Relaxed structures: P42/n Hf3Ge(110) on C2/c PrNbO4(010)

1 cell of Hf3Ge(110) on 3 of PrNbO4(010), with [001] along [101]; the film is strained by +4.8% and −2.0% in the plane and −0.7% along its normal. The learned potential PET-MAD placed the film on the substrate, for up to three pairs of terminations. DFT then relaxed up to 6 Å on each side of the interface, with the rest of the substrate held and the rest of the film rigid, and the same atoms of each slab alone.

The interface (16 Ge, 48 Hf, 24 Nb, 96 O and 24 Pr atoms), relaxed in r2SCAN+rVV10:
208
Lattice="0.3667 5.4778 0 -15.57 0 0 0 0 50.4" pbc="T T F"
O -15.249 1.069 6.658
O -10.059 1.069 6.658
O -4.869 1.069 6.658
O -12.93 4.428 6.658
O -7.74 4.428 6.658
O -2.55 4.428 6.658
Pr -11.498 2.744 7.533
Pr -6.308 2.744 7.533
Pr -1.117 2.744 7.533
Nb -14.275 0.007 7.775
Nb -9.085 0.007 7.775
Nb -3.895 0.007 7.775
O -13.045 1.27 8.581
O -7.855 1.27 8.581
O -2.665 1.27 8.581
O -15.13 4.215 8.581
O -9.94 4.215 8.581
O -4.75 4.215 8.581
O -10.528 1.328 9.379
O -5.338 1.328 9.379
O -0.148 1.328 9.379
O -12.457 4.154 9.379
O -7.267 4.154 9.379
O -2.077 4.154 9.379
Nb -11.677 0.003 10.161
Nb -6.487 0.003 10.161
Nb -1.297 0.003 10.161
Pr -14.087 2.743 10.472
Pr -8.897 2.743 10.472
Pr -3.707 2.743 10.472
O -12.862 0.819 11.328
O -7.672 0.819 11.328
O -2.482 0.819 11.328
O -10.131 4.66 11.33
O -4.941 4.66 11.33
O 0.249 4.66 11.33
O -10.299 1.91 12.376
O -5.109 1.91 12.376
O 0.081 1.91 12.376
O -12.689 3.567 12.376
O -7.499 3.567 12.376
O -2.309 3.567 12.376
Pr -14.273 0 13.263
Pr -9.083 0 13.263
Pr -3.893 0 13.263
Nb -11.494 2.739 13.522
Nb -6.304 2.739 13.522
Nb -1.114 2.739 13.522
O -12.602 1.425 14.357
O -7.412 1.425 14.357
O -2.222 1.425 14.357
O -10.386 4.053 14.357
O -5.196 4.053 14.357
O -0.006 4.053 14.357
O -15.197 1.425 15.104
O -10.007 1.425 15.104
O -4.817 1.425 15.104
O -12.981 4.053 15.104
O -7.791 4.053 15.104
O -2.601 4.053 15.104
Nb -14.089 2.739 15.939
Nb -8.899 2.739 15.939
Nb -3.709 2.739 15.939
Pr -11.678 0 16.198
Pr -6.488 0 16.198
Pr -1.298 0 16.198
O -12.894 1.91 17.084
O -7.704 1.91 17.084
O -2.514 1.91 17.084
O -15.284 3.567 17.084
O -10.094 3.567 17.084
O -4.904 3.567 17.084
O -15.467 0.829 18.065
O -10.277 0.829 18.065
O -5.087 0.829 18.065
O -12.711 4.649 18.065
O -7.521 4.649 18.065
O -2.331 4.649 18.065
Pr -11.494 2.739 18.952
Pr -6.304 2.739 18.952
Pr -1.114 2.739 18.952
Nb -14.273 0 19.211
Nb -9.083 0 19.211
Nb -3.893 0 19.211
O -13.165 1.314 20.046
O -7.975 1.314 20.046
O -2.785 1.314 20.046
O -15.014 4.164 20.046
O -9.824 4.164 20.046
O -4.634 4.164 20.046
O -10.57 1.314 20.792
O -5.38 1.314 20.792
O -0.19 1.314 20.792
O -12.419 4.164 20.792
O -7.229 4.164 20.792
O -2.039 4.164 20.792
Nb -11.678 0 21.627
Nb -6.488 0 21.627
Nb -1.298 0 21.627
Pr -14.089 2.739 21.886
Pr -8.899 2.739 21.886
Pr -3.709 2.739 21.886
O -12.872 0.829 22.773
O -7.682 0.829 22.773
O -2.492 0.829 22.773
O -10.116 4.649 22.773
O -4.926 4.649 22.773
O 0.264 4.649 22.773
O -10.299 1.846 23.674
O -5.118 1.949 23.73
O 0.076 1.905 23.813
O -12.72 3.52 23.799
O -7.541 3.564 23.786
O -2.288 3.622 23.755
Pr -3.94 0.037 24.643
Pr -8.715 5.473 24.642
Pr -13.912 5.458 24.683
Nb -11.511 2.579 24.857
Nb -6.275 2.789 24.9
Nb -1.099 2.808 24.908
O -12.439 1.097 25.558
O -2.334 1.585 25.73
O -10.287 3.826 25.671
O -5.416 4.265 25.656
O -7.553 1.636 25.816
O -0.036 4.109 25.785
O -4.964 1.623 26.427
O -10.071 1.402 26.501
O -12.939 3.724 26.533
O -2.727 4.269 26.51
O -15.122 1.513 26.649
O -8.005 4.327 26.743
Nb -8.843 2.67 27.267
Nb -3.629 2.714 27.295
Pr -1.318 0.135 27.427
Pr -11.153 5.225 27.355
Pr -6.621 0.145 27.607
Nb -14.098 2.841 27.716
O -1.964 2.304 28.224
O -4.684 4.014 28.431
O -13.061 1.271 28.458
O -7.226 2.349 28.581
O -14.88 4.379 28.766
O -9.921 3.535 28.874
Hf -11.686 2.323 29.664
Hf -5.535 2.625 29.942
Hf -3.709 5.215 29.851
Hf -13.195 4.996 29.975
Hf -2.233 2.218 30.218
Hf -8.567 2.248 30.252
Hf -9.908 5.058 30.343
Hf -0.593 4.918 30.544
Hf -6.683 5.27 31.526
Hf -14.794 2.067 31.591
Ge -12.289 0.802 31.98
Ge -4.441 1.233 32.042
Hf -11.737 3.531 32.526
Ge -8.942 3.902 32.627
Hf -3.969 3.909 32.577
Ge -1.232 3.459 32.722
Hf -9.691 1.141 33.002
Hf -1.921 0.793 33.077
Hf -6.774 2.372 33.082
Hf -14.389 4.95 33.062
Hf -7.127 5.082 34.633
Hf -12.336 1.115 34.724
Hf -15.079 2.384 34.748
Hf -4.606 0.794 34.794
Ge -12.735 3.9 35.141
Ge -4.994 3.503 35.158
Hf -9.953 3.567 35.194
Hf -2.212 3.885 35.202
Ge -9.791 0.779 35.785
Ge -1.979 1.177 35.763
Hf -7.237 2.181 36.267
Hf -14.872 5.197 36.263
Hf -3.99 2.294 37.477
Hf -5.38 5.017 37.532
Hf -11.542 5.106 37.452
Hf -13.349 2.581 37.556
Hf -0.758 2.416 37.919
Hf -8.357 4.844 37.897
Hf -10.169 2.324 38.003
Hf -2.155 5.13 37.976
Hf -6.829 2.238 39.159
Hf -14.463 5.223 39.164
Ge -4.517 0.78 39.718
Ge -12.275 1.155 39.691
Ge -8.988 3.527 40.308
Hf -3.912 3.551 40.27
Hf -11.758 3.847 40.294
Ge -1.15 3.922 40.287
Hf -9.731 0.838 40.697
Hf -1.904 1.164 40.65
Hf -6.608 5.037 40.719
Hf -14.576 2.336 40.77
Hf -14.923 5.064 42.248
Hf -7.314 2.351 42.255
Hf -12.365 0.88 42.486
Hf -4.544 0.956 42.474
Hf -2.158 3.686 42.846
Ge -12.739 3.582 42.92
Ge -4.942 3.739 42.86
Hf -9.949 3.796 42.882
Ge -1.965 0.908 43.455
Ge -9.784 1.073 43.463
Hf -15.118 2.237 43.672
Hf -7.142 5.163 43.652

The strained slab of P42/n Hf3Ge(110) alone (16 Ge and 48 Hf atoms), relaxed in r2SCAN+rVV10:
64
Lattice="0.3667 5.4778 0 -15.57 0 0 0 0 26.88" pbc="T T F"
Hf -11.484 2.234 6.484
Hf -3.557 5.213 6.511
Hf -5.426 2.799 6.857
Hf -13.061 4.689 6.876
Hf -2.424 2.401 6.988
Hf -9.967 4.962 6.965
Hf -8.539 2.191 7.113
Hf -0.555 5.048 7.143
Hf -14.56 2.206 8.141
Hf -6.631 5.256 8.203
Ge -12.231 0.744 8.745
Ge -4.416 1.196 8.759
Hf -11.663 3.478 9.258
Ge -8.885 3.881 9.334
Hf -3.899 3.908 9.272
Ge -1.117 3.532 9.356
Hf -1.875 0.885 9.707
Hf -9.643 1.094 9.694
Hf -14.32 5.008 9.721
Hf -6.72 2.368 9.794
Hf -7.054 5.06 11.347
Hf -15.01 2.404 11.399
Hf -4.521 0.782 11.507
Hf -12.259 1.108 11.47
Ge -4.909 3.5 11.847
Ge -12.649 3.897 11.83
Hf -9.867 3.563 11.883
Hf -2.127 3.882 11.891
Ge -9.705 0.775 12.475
Ge -1.893 1.173 12.453
Hf -7.151 2.178 12.957
Hf -14.786 5.194 12.952
Hf -11.456 5.102 14.141
Hf -3.904 2.291 14.167
Hf -13.263 2.577 14.245
Hf -5.295 5.013 14.221
Hf -0.672 2.412 14.608
Hf -8.271 4.841 14.586
Hf -10.084 2.321 14.692
Hf -2.069 5.126 14.665
Hf -6.743 2.234 15.848
Hf -14.377 5.22 15.853
Ge -4.431 0.777 16.407
Ge -12.189 1.152 16.38
Ge -8.902 3.524 16.997
Hf -3.826 3.548 16.959
Hf -11.672 3.843 16.983
Ge -1.064 3.919 16.976
Hf -1.818 1.16 17.339
Hf -9.645 0.835 17.386
Hf -6.522 5.034 17.408
Hf -14.49 2.332 17.459
Hf -7.228 2.348 18.944
Hf -14.837 5.06 18.937
Hf -12.279 0.876 19.175
Hf -4.458 0.952 19.163
Ge -4.856 3.735 19.549
Hf -2.072 3.682 19.535
Ge -12.653 3.579 19.609
Hf -9.863 3.792 19.571
Ge -1.879 0.905 20.144
Ge -9.698 1.069 20.152
Hf -7.056 5.159 20.341
Hf -15.033 2.233 20.361

The interface (16 Ge, 48 Hf, 24 Nb, 96 O and 24 Pr atoms), relaxed in r2SCAN+rVV10:
208
Lattice="0.3667 5.4778 0 -15.57 0 0 0 0 50.4" pbc="T T F"
O -15.249 1.069 6.576
O -10.059 1.069 6.576
O -4.869 1.069 6.576
O -12.93 4.428 6.576
O -7.74 4.428 6.576
O -2.55 4.428 6.576
Pr -11.498 2.744 7.451
Pr -6.308 2.744 7.451
Pr -1.117 2.744 7.451
Nb -14.275 0.007 7.693
Nb -9.085 0.007 7.693
Nb -3.895 0.007 7.693
O -13.045 1.27 8.499
O -7.855 1.27 8.499
O -2.665 1.27 8.499
O -15.13 4.215 8.499
O -9.94 4.215 8.499
O -4.75 4.215 8.499
O -10.528 1.328 9.297
O -5.338 1.328 9.297
O -0.148 1.328 9.297
O -12.457 4.154 9.297
O -7.267 4.154 9.297
O -2.077 4.154 9.297
Nb -11.677 0.003 10.079
Nb -6.487 0.003 10.079
Nb -1.297 0.003 10.079
Pr -14.087 2.743 10.391
Pr -8.897 2.743 10.391
Pr -3.707 2.743 10.391
O -12.862 0.819 11.246
O -7.672 0.819 11.246
O -2.482 0.819 11.246
O -10.131 4.66 11.248
O -4.941 4.66 11.248
O 0.249 4.66 11.248
O -10.299 1.91 12.294
O -5.109 1.91 12.294
O 0.081 1.91 12.294
O -12.689 3.567 12.294
O -7.499 3.567 12.294
O -2.309 3.567 12.294
Pr -14.273 0 13.181
Pr -9.083 0 13.181
Pr -3.893 0 13.181
Nb -11.494 2.739 13.44
Nb -6.304 2.739 13.44
Nb -1.114 2.739 13.44
O -12.602 1.425 14.275
O -7.412 1.425 14.275
O -2.222 1.425 14.275
O -10.386 4.053 14.275
O -5.196 4.053 14.275
O -0.006 4.053 14.275
O -15.197 1.425 15.022
O -10.007 1.425 15.022
O -4.817 1.425 15.022
O -12.981 4.053 15.022
O -7.791 4.053 15.022
O -2.601 4.053 15.022
Nb -14.089 2.739 15.857
Nb -8.899 2.739 15.857
Nb -3.709 2.739 15.857
Pr -11.678 0 16.116
Pr -6.488 0 16.116
Pr -1.298 0 16.116
O -12.894 1.91 17.003
O -7.704 1.91 17.003
O -2.514 1.91 17.003
O -15.284 3.567 17.003
O -10.094 3.567 17.003
O -4.904 3.567 17.003
O -15.467 0.829 17.983
O -10.277 0.829 17.983
O -5.087 0.829 17.983
O -12.711 4.649 17.983
O -7.521 4.649 17.983
O -2.331 4.649 17.983
Pr -11.494 2.739 18.87
Pr -6.304 2.739 18.87
Pr -1.114 2.739 18.87
Nb -14.273 0 19.129
Nb -9.083 0 19.129
Nb -3.893 0 19.129
O -13.165 1.314 19.964
O -7.975 1.314 19.964
O -2.785 1.314 19.964
O -15.014 4.164 19.964
O -9.824 4.164 19.964
O -4.634 4.164 19.964
O -10.57 1.314 20.711
O -5.38 1.314 20.711
O -0.19 1.314 20.711
O -12.419 4.164 20.711
O -7.229 4.164 20.711
O -2.039 4.164 20.711
Nb -11.678 0 21.546
Nb -6.488 0 21.546
Nb -1.298 0 21.546
Pr -14.089 2.739 21.805
Pr -8.899 2.739 21.805
Pr -3.709 2.739 21.805
O -12.872 0.829 22.692
O -7.682 0.829 22.692
O -2.492 0.829 22.692
O -10.116 4.649 22.692
O -4.926 4.649 22.692
O 0.264 4.649 22.692
O -5.102 1.838 23.635
O -12.654 3.627 23.631
O 0.049 1.944 23.664
O -2.301 3.529 23.702
O -10.248 1.98 23.83
O -7.52 3.536 23.769
Pr -14.275 0.078 24.502
Pr -9.064 0.006 24.625
Pr -3.556 5.376 24.55
Nb -6.315 2.58 24.818
Nb -1.123 2.715 24.874
Nb -11.457 2.94 24.866
O -7.258 1.144 25.57
O -2.291 1.366 25.633
O 0.083 4.034 25.624
O -10.496 4.38 25.623
O -12.734 1.699 25.659
O -5.086 3.773 25.681
O -12.972 4.313 26.302
O -4.791 1.102 26.424
O -15.316 1.507 26.404
O -2.442 3.861 26.497
O -7.777 3.837 26.599
O -10.143 1.827 26.715
Nb -14.095 2.92 26.996
Nb -3.628 2.442 27.144
Pr -0.951 5.477 27.442
Pr -11.875 0.282 27.494
Pr -6.016 5.226 27.511
Nb -8.957 2.919 27.732
O -7.83 1.461 28.335
O -12.729 2.438 28.281
O -4.997 3.225 28.275
O -15.088 3.78 28.359
O -9.867 4.447 28.501
O -2.996 1.359 28.685
Hf -4.463 2.525 30.104
Hf -7.564 1.328 30.344
Hf -12.432 2.66 30.267
Hf -15.202 4.128 30.372
Hf -2.575 0.217 30.536
Hf -9.915 5.105 30.505
Ge -4.985 5.32 30.588
Ge -12.703 5.447 30.588
Ge -9.91 2.351 31.149
Ge -1.953 2.942 31.198
Hf -15.197 1.414 31.741
Hf -7.22 3.996 31.706
Hf -11.939 1.236 32.918
Hf -4.003 4.021 32.891
Hf -5.781 1.324 32.974
Hf -13.396 4.265 33.1
Hf -8.75 0.997 33.313
Hf -2.516 1.341 33.389
Hf -10.163 3.95 33.404
Hf -0.756 4.034 33.432
Hf -6.848 3.874 34.628
Hf -14.835 1.424 34.657
Ge -4.515 2.439 35.142
Ge -12.273 2.836 35.122
Hf -12.107 0.044 35.714
Ge -1.502 0.115 35.748
Hf -3.917 5.207 35.704
Ge -8.959 5.196 35.765
Hf -9.724 2.506 36.139
Hf -1.905 2.828 36.108
Hf -6.964 1.219 36.175
Hf -14.562 4.027 36.234
Hf -15.272 1.259 37.771
Hf -7.297 4.068 37.833
Hf -12.359 2.462 37.894
Hf -4.539 2.78 37.857
Ge -5.301 0.093 38.237
Hf -10.349 0.078 38.298
Ge -12.764 5.174 38.254
Hf -2.153 5.237 38.29
Ge -1.99 2.449 38.882
Ge -9.748 2.847 38.859
Hf -7.446 1.392 39.322
Hf -15.006 3.855 39.341
Hf -4.104 1.307 40.554
Hf -11.73 3.945 40.595
Hf -13.519 1.182 40.677
Hf -5.58 4.302 40.716
Hf -0.919 1.074 40.99
Hf -10.305 1.291 41.093
Hf -8.513 3.974 41.056
Hf -2.423 4.023 41.083
Hf -7.111 1.359 42.292
Hf -14.656 3.966 42.27
Ge -4.505 2.781 42.894
Ge -12.354 2.512 42.982
Hf -4.37 0.025 43.206
Hf -11.784 5.261 43.192
Ge -1.239 5.306 43.529
Ge -9.04 5.472 43.534
Hf -1.847 2.618 43.575
Hf -9.674 2.721 43.607
Hf -14.764 1.196 43.662
Hf -6.76 4.065 43.695

The strained slab of P42/n Hf3Ge(110) alone (16 Ge and 48 Hf atoms), relaxed in r2SCAN+rVV10:
64
Lattice="0.3667 5.4778 0 -15.57 0 0 0 0 26.88" pbc="T T F"
Hf -7.525 1.113 6.85
Hf -4.602 2.356 6.949
Hf -15.114 3.994 6.925
Ge -4.937 5.124 6.887
Ge -12.73 5.458 6.897
Hf -12.388 2.705 6.961
Hf -9.984 5.212 7.197
Hf -2.199 5.343 7.176
Ge -9.774 2.442 7.512
Ge -1.933 2.624 7.468
Hf -15.227 1.197 8.2
Hf -7.212 3.841 8.167
Hf -3.928 3.952 9.344
Hf -11.892 1.146 9.357
Hf -5.815 1.171 9.439
Hf -13.392 4.165 9.507
Hf -8.733 0.898 9.715
Hf -2.578 1.21 9.833
Hf -0.771 3.972 9.785
Hf -10.187 3.889 9.874
Hf -14.848 1.352 11.098
Hf -6.847 3.81 11.09
Ge -4.527 2.353 11.582
Ge -12.285 2.75 11.562
Hf -3.929 5.121 12.144
Ge -1.513 0.03 12.188
Ge -8.971 5.111 12.205
Hf -11.752 5.437 12.154
Hf -1.917 2.743 12.547
Hf -6.976 1.134 12.614
Hf -9.736 2.42 12.579
Hf -14.574 3.941 12.674
Hf -15.284 1.174 14.21
Hf -12.371 2.376 14.334
Hf -4.551 2.695 14.297
Hf -7.309 3.983 14.273
Ge -5.313 0.008 14.677
Ge -12.776 5.089 14.694
Hf -2.165 5.152 14.73
Hf -9.994 5.471 14.738
Ge -2.002 2.364 15.322
Ge -9.76 2.762 15.299
Hf -7.458 1.306 15.762
Hf -15.018 3.77 15.78
Hf -4.115 1.222 16.994
Hf -11.742 3.859 17.035
Hf -13.531 1.097 17.117
Hf -5.592 4.216 17.156
Hf -0.931 0.989 17.43
Hf -10.317 1.206 17.533
Hf -8.525 3.889 17.495
Hf -2.435 3.937 17.523
Hf -7.123 1.274 18.732
Hf -14.668 3.881 18.71
Ge -4.517 2.696 19.334
Ge -12.366 2.426 19.422
Hf -11.796 5.176 19.632
Hf -4.015 5.417 19.645
Hf -1.859 2.533 20.015
Hf -9.686 2.636 20.047
Ge -1.251 5.22 19.969
Ge -9.052 5.387 19.974
Hf -14.775 1.111 20.102
Hf -6.772 3.98 20.135

The interface (16 Ge, 48 Hf, 24 Nb, 96 O and 24 Pr atoms), relaxed in r2SCAN+rVV10:
208
Lattice="0.3667 5.4778 0 -15.57 0 0 0 0 50.4" pbc="T T F"
O -15.249 1.069 6.596
O -10.059 1.069 6.596
O -4.869 1.069 6.596
O -12.93 4.428 6.595
O -7.74 4.428 6.595
O -2.55 4.428 6.595
Pr -11.498 2.744 7.47
Pr -6.308 2.744 7.47
Pr -1.117 2.744 7.47
Nb -14.275 0.007 7.713
Nb -9.085 0.007 7.713
Nb -3.895 0.007 7.713
O -13.045 1.27 8.518
O -7.855 1.27 8.518
O -2.665 1.27 8.518
O -15.13 4.215 8.518
O -9.94 4.215 8.518
O -4.75 4.215 8.518
O -10.528 1.328 9.317
O -5.338 1.328 9.317
O -0.148 1.328 9.317
O -12.457 4.154 9.317
O -7.267 4.154 9.317
O -2.077 4.154 9.317
Nb -11.677 0.003 10.099
Nb -6.487 0.003 10.099
Nb -1.297 0.003 10.099
Pr -14.087 2.743 10.41
Pr -8.897 2.743 10.41
Pr -3.707 2.743 10.41
O -12.862 0.819 11.265
O -7.672 0.819 11.265
O -2.482 0.819 11.265
O -10.131 4.66 11.267
O -4.941 4.66 11.267
O 0.249 4.66 11.267
O -10.299 1.91 12.314
O -5.109 1.91 12.314
O 0.081 1.91 12.314
O -12.689 3.567 12.314
O -7.499 3.567 12.314
O -2.309 3.567 12.314
Pr -14.273 0 13.2
Pr -9.083 0 13.2
Pr -3.893 0 13.2
Nb -11.494 2.739 13.46
Nb -6.304 2.739 13.46
Nb -1.114 2.739 13.46
O -12.602 1.425 14.295
O -7.412 1.425 14.295
O -2.222 1.425 14.295
O -10.386 4.053 14.295
O -5.196 4.053 14.295
O -0.006 4.053 14.295
O -15.197 1.425 15.041
O -10.007 1.425 15.041
O -4.817 1.425 15.041
O -12.981 4.053 15.041
O -7.791 4.053 15.041
O -2.601 4.053 15.041
Nb -14.089 2.739 15.876
Nb -8.899 2.739 15.876
Nb -3.709 2.739 15.876
Pr -11.678 0 16.135
Pr -6.488 0 16.135
Pr -1.298 0 16.135
O -12.894 1.91 17.022
O -7.704 1.91 17.022
O -2.514 1.91 17.022
O -15.284 3.567 17.022
O -10.094 3.567 17.022
O -4.904 3.567 17.022
O -15.467 0.829 18.002
O -10.277 0.829 18.002
O -5.087 0.829 18.002
O -12.711 4.649 18.002
O -7.521 4.649 18.002
O -2.331 4.649 18.002
Pr -11.494 2.739 18.889
Pr -6.304 2.739 18.889
Pr -1.114 2.739 18.889
Nb -14.273 0 19.148
Nb -9.083 0 19.148
Nb -3.893 0 19.148
O -13.165 1.314 19.983
O -7.975 1.314 19.983
O -2.785 1.314 19.983
O -15.014 4.164 19.983
O -9.824 4.164 19.983
O -4.634 4.164 19.983
O -10.57 1.314 20.73
O -5.38 1.314 20.73
O -0.19 1.314 20.73
O -12.419 4.164 20.73
O -7.229 4.164 20.73
O -2.039 4.164 20.73
Nb -11.678 0 21.565
Nb -6.488 0 21.565
Nb -1.298 0 21.565
Pr -14.089 2.739 21.824
Pr -8.899 2.739 21.824
Pr -3.709 2.739 21.824
O -12.872 0.829 22.711
O -7.682 0.829 22.711
O -2.492 0.829 22.711
O -10.116 4.649 22.711
O -4.926 4.649 22.711
O 0.264 4.649 22.711
O -2.274 3.593 23.614
O -10.316 1.945 23.697
O -5.167 1.905 23.715
O 0.059 1.889 23.671
O -7.489 3.509 23.709
O -12.762 3.515 23.764
Pr -14.19 0.061 24.587
Pr -8.728 5.476 24.589
Pr -3.564 5.47 24.554
Nb -1.102 2.796 24.804
Nb -6.358 2.675 24.922
Nb -11.455 2.794 24.877
O -10.642 4.347 25.474
O -2.368 1.526 25.634
O 0.134 4.053 25.593
O -5.135 3.955 25.731
O -7.503 1.421 25.871
O -12.722 1.651 25.868
O -2.372 3.997 26.229
O -7.864 4.003 26.299
O -5.007 1.442 26.37
O -10.057 1.469 26.366
O -15.337 1.562 26.355
O -13.065 4.279 26.653
Nb -3.679 2.71 27.002
Nb -14.121 2.817 27.208
Pr -1.236 0.037 27.317
Nb -8.77 2.591 27.391
Pr -11.635 0.133 27.543
Pr -6.229 5.269 27.57
O -10.475 3.412 28.017
O -4.081 4.15 28.212
O -3.138 1.403 28.272
O -15.25 3.716 28.421
O -13.236 1.792 28.585
O -7.251 3.33 28.622
Hf -3.197 5.375 29.64
Ge -8.742 0.964 29.808
Hf -10.845 2.706 29.846
Ge -0.844 1.279 30.211
Hf -7.913 3.759 30.455
Hf -0.288 4.037 30.45
Hf -13.703 1.362 30.651
Ge -12.978 4.117 30.762
Ge -5.229 4.039 30.902
Hf -5.998 1.242 31.136
Hf -3.04 2.556 31.336
Hf -10.653 5.423 31.326
Hf -8.575 1.37 32.662
Hf -11.344 2.677 32.832
Hf -3.398 5.294 32.79
Hf -0.841 1.037 32.905
Ge -1.208 3.762 33.169
Hf -14.035 4.125 33.238
Ge -8.944 4.171 33.163
Hf -6.235 3.81 33.332
Ge -13.756 1.403 33.672
Ge -6.061 1.031 33.851
Hf -3.487 2.447 34.335
Hf -11.395 0.037 34.378
Hf -0.215 2.555 35.533
Hf -7.768 5.366 35.507
Hf -9.575 2.842 35.611
Hf -1.606 5.278 35.587
Hf -12.554 2.677 35.974
Hf -4.583 5.105 35.952
Hf -13.951 5.391 36.031
Hf -6.395 2.585 36.058
Hf -11.072 0.027 37.245
Hf -3.07 2.478 37.254
Ge -0.757 1.029 37.747
Ge -8.514 1.426 37.727
Hf -0.158 3.797 38.309
Hf -7.981 4.112 38.319
Ge -5.2 3.786 38.37
Ge -12.946 4.184 38.352
Hf -5.965 1.096 38.744
Hf -13.716 1.419 38.712
Hf -10.804 2.617 38.839
Hf -2.839 5.287 38.779
Hf -11.155 5.31 40.426
Hf -8.604 1.069 40.52
Hf -0.783 1.356 40.484
Hf -3.562 2.672 40.503
Ge -1.204 4.172 40.84
Hf -13.97 3.76 40.923
Ge -8.997 3.764 40.856
Hf -6.216 4.208 40.949
Ge -13.812 0.993 41.454
Ge -6.021 1.465 41.475
Hf -11.239 2.445 42.048
Hf -3.305 5.46 42.148
Hf -1.795 2.608 43.031
Hf -9.385 5.414 43.054
Hf 0.093 5.292 43.181
Hf -7.965 2.687 43.256
Hf -4.805 2.973 43.35
Hf -12.469 4.876 43.387
Hf -14.299 2.449 43.686
Hf -6.391 5.469 43.688

The strained slab of P42/n Hf3Ge(110) alone (16 Ge and 48 Hf atoms), relaxed in r2SCAN+rVV10:
64
Lattice="0.3667 5.4778 0 -15.57 0 0 0 0 26.88" pbc="T T F"
Hf -10.809 2.483 6.544
Hf -2.835 5.43 6.534
Ge -8.518 1.107 6.717
Ge -0.778 1.319 6.719
Ge -5.177 4.078 7.224
Hf -7.983 3.85 7.334
Ge -12.991 3.891 7.275
Hf -0.187 4.023 7.375
Hf -13.743 1.19 7.69
Hf -5.927 1.31 7.684
Hf -10.604 5.293 7.94
Hf -2.98 2.606 7.966
Hf -3.338 5.327 9.43
Hf -0.803 1.039 9.53
Hf -8.542 1.348 9.468
Hf -11.297 2.649 9.476
Hf -6.133 3.802 9.877
Ge -1.179 3.759 9.917
Hf -13.972 4.139 9.889
Ge -8.9 4.137 9.888
Ge -6.013 1.025 10.485
Ge -13.752 1.425 10.451
Hf -3.436 2.427 11.034
Hf -11.064 5.438 11.02
Hf -0.183 2.544 12.211
Hf -7.736 5.355 12.185
Hf -9.543 2.83 12.29
Hf -1.574 5.267 12.266
Hf -4.551 5.094 12.631
Hf -6.363 2.574 12.736
Hf -12.522 2.666 12.653
Hf -13.919 5.379 12.71
Hf -11.04 0.016 13.923
Hf -3.038 2.466 13.932
Ge -0.725 1.018 14.426
Ge -8.482 1.415 14.405
Ge -5.168 3.775 15.049
Hf -0.126 3.786 14.987
Hf -7.949 4.101 14.998
Ge -12.914 4.172 15.031
Hf -5.933 1.085 15.423
Hf -13.684 1.407 15.391
Hf -10.772 2.606 15.518
Hf -2.807 5.276 15.458
Hf -11.123 5.299 17.105
Hf -8.572 1.058 17.199
Hf -0.751 1.345 17.163
Hf -3.53 2.661 17.182
Ge -8.965 3.752 17.535
Ge -1.172 4.161 17.519
Hf -13.938 3.749 17.602
Hf -6.184 4.197 17.627
Ge -13.78 0.982 18.133
Ge -5.989 1.454 18.153
Hf -11.207 2.434 18.727
Hf -3.273 5.449 18.827
Hf -1.763 2.597 19.71
Hf -9.353 5.403 19.732
Hf -7.933 2.676 19.935
Hf 0.125 5.281 19.86
Hf -4.773 2.962 20.029
Hf -12.437 4.865 20.066
Hf -14.267 2.438 20.364
Hf -6.359 5.458 20.367
